Relaxed point defects in ZrHf3Si2 (P-62m)

Each is one defect in a periodic cell, named by the atoms that it adds and removes. Nearby atoms may have rearranged, and its site needn't be the most stable one. Unless it was free, the lattice is the bulk crystal's, which may come from another functional.

One Hf vacancy (Hf26Si18Zr9, net moment 1 μB), relaxed in r2SCAN:
53
Lattice="7.2844 0 -7.4746 -3.6422 6.3084 -7.4746 3.6422 6.3084 7.4746" pbc="T T T"
Si 3.977 6.308 -11.357
Hf 5.176 3.74 -11.166
Hf 0.702 6.308 -11.249
Hf 5.176 8.877 -11.166
Hf 2.754 4.741 -9.442
Hf 2.754 7.876 -9.442
Hf 6.4 1.567 -9.28
Hf 5.534 6.308 -9.262
Hf 6.4 11.049 -9.28
Zr 5.124 3.744 -7.469
Si 3.599 6.308 -7.484
Zr 5.124 8.873 -7.469
Si -3.403 6.308 -7.358
Zr 0.641 6.308 -7.416
Hf 6.365 1.604 -5.585
Si 3.654 2.117 -5.59
Si 0.008 4.186 -5.583
Si 7.302 4.191 -5.575
Hf 2.697 4.703 -5.599
Hf 5.498 6.308 -5.614
Hf 2.697 7.914 -5.599
Si 0.008 8.431 -5.583
Si 7.302 8.426 -5.575
Si 3.654 10.5 -5.59
Hf 6.365 11.013 -5.585
Hf 5.129 3.76 -3.752
Hf 0.63 6.308 -3.813
Hf 5.129 8.856 -3.752
Hf 1.479 2.552 -3.735
Si 3.639 6.308 -3.74
Hf 7.999 6.308 -3.73
Hf 1.479 10.065 -3.735
Hf 1.887 0 -1.937
Si 3.666 2.098 -1.881
Si 0.013 4.199 -1.892
Si 7.311 4.199 -1.892
Hf 2.723 4.702 -1.874
Hf 5.519 6.308 -1.883
Hf 2.723 7.915 -1.874
Si 0.013 8.418 -1.892
Si 7.311 8.418 -1.892
Si 3.666 10.519 -1.881
Zr 1.527 2.551 -0.017
Zr 5.138 3.742 -0.019
Zr 0.709 6.308 0.017
Si 3.671 6.308 0.001
Zr 7.988 6.308 0.021
Zr 5.138 8.875 -0.019
Zr 1.527 10.065 -0.017
Hf 2.721 4.693 1.866
Hf 5.521 6.308 1.88
Hf 2.721 7.924 1.866
Si 3.636 6.308 3.731

One Zr vacancy (Hf27Si18Zr8, net moment 1 μB), relaxed in r2SCAN:
53
Lattice="7.2844 0 -7.4746 -3.6422 6.3084 -7.4746 3.6422 6.3084 7.4746" pbc="T T T"
Hf 5.113 3.755 -11.21
Si 3.593 6.308 -11.214
Hf 5.113 8.862 -11.21
Hf 0.636 6.308 -11.134
Hf 6.357 1.607 -9.364
Hf 5.492 6.308 -9.362
Hf 6.357 11.009 -9.364
Hf 2.686 4.702 -9.343
Hf 2.686 7.914 -9.343
Si -3.436 6.308 -7.579
Zr 5.128 3.753 -7.492
Hf 0.63 6.308 -7.549
Si 3.63 6.308 -7.478
Zr 5.128 8.863 -7.492
Hf 6.377 1.581 -5.666
Hf 6.377 11.035 -5.666
Si 3.661 2.102 -5.57
Si 0 4.211 -5.599
Si 7.31 4.201 -5.589
Hf 2.713 4.705 -5.605
Hf 5.507 6.308 -5.609
Hf 2.713 7.912 -5.605
Si 0 8.406 -5.599
Si 7.31 8.415 -5.589
Si 3.661 10.514 -5.57
Hf -1.774 6.308 -5.534
Hf 1.528 2.551 -3.757
Hf 5.123 3.753 -3.75
Hf 5.123 8.864 -3.75
Hf 1.528 10.065 -3.757
Hf 0.71 6.308 -3.728
Si 3.657 6.308 -3.734
Hf 7.973 6.308 -3.722
Si 3.639 2.115 -1.884
Si 0.012 4.192 -1.884
Si 7.29 4.192 -1.896
Hf 2.716 4.692 -1.874
Hf 5.513 6.308 -1.866
Hf 2.716 7.924 -1.874
Si 0.012 8.424 -1.884
Si 7.29 8.424 -1.896
Si 3.639 10.501 -1.884
Zr 1.515 2.566 0.043
Zr 5.124 3.744 0.004
Zr 0.702 6.308 0.012
Si 3.632 6.308 0.002
Zr 7.991 6.308 -0.043
Zr 5.124 8.872 0.004
Zr 1.515 10.051 0.043
Hf 5.541 6.308 1.799
Hf 2.763 4.744 1.961
Hf 2.763 7.872 1.961
Si 3.962 6.308 3.882

One Si vacancy (Hf27Si17Zr9), relaxed in r2SCAN:
53
Lattice="7.2844 0 -7.4746 -3.6422 6.3084 -7.4746 3.6422 6.3084 7.4746" pbc="T T T"
Si 3.642 6.308 -14.815
Hf 5.194 3.621 -11.201
Hf 0.539 6.308 -11.201
Hf 5.194 8.996 -11.201
Hf 2.75 4.764 -9.61
Hf 5.426 6.308 -9.61
Hf 2.75 7.853 -9.61
Hf 6.374 1.577 -9.29
Hf -1.821 6.308 -9.29
Hf 6.374 11.04 -9.29
Si 3.642 6.308 -7.607
Zr 5.117 3.754 -7.493
Zr 0.693 6.308 -7.493
Zr 5.117 8.863 -7.493
Hf 2.726 4.721 -5.663
Hf 5.475 6.308 -5.663
Hf 2.726 7.896 -5.663
Si 3.641 2.12 -5.606
Si 0.016 4.213 -5.606
Si 7.27 4.215 -5.606
Si 0.016 8.404 -5.606
Si 7.27 8.401 -5.606
Si 3.641 10.497 -5.606
Hf 6.394 1.541 -5.336
Hf -1.862 6.308 -5.336
Hf 6.394 11.075 -5.336
Hf 5.101 3.781 -3.752
Hf 0.724 6.308 -3.752
Si 3.642 6.308 -3.753
Hf 5.101 8.836 -3.752
Hf 1.472 2.549 -3.741
Hf 7.983 6.308 -3.741
Hf 1.472 10.068 -3.741
Si 3.634 2.105 -1.868
Si 0.006 4.2 -1.868
Si 7.287 4.214 -1.868
Hf 2.711 4.696 -1.873
Hf 5.504 6.308 -1.873
Hf 2.711 7.921 -1.873
Si 0.006 8.417 -1.868
Si 7.287 8.403 -1.868
Si 3.634 10.512 -1.868
Zr 1.471 2.549 0.048
Zr 5.126 3.738 -0.035
Zr 0.674 6.308 -0.035
Si 3.642 6.308 -0.004
Zr 7.984 6.308 0.048
Zr 5.126 8.879 -0.035
Zr 1.471 10.068 0.048
Hf 2.718 4.708 1.872
Hf 5.49 6.308 1.872
Hf 2.718 7.909 1.872
Si 3.642 6.308 3.754
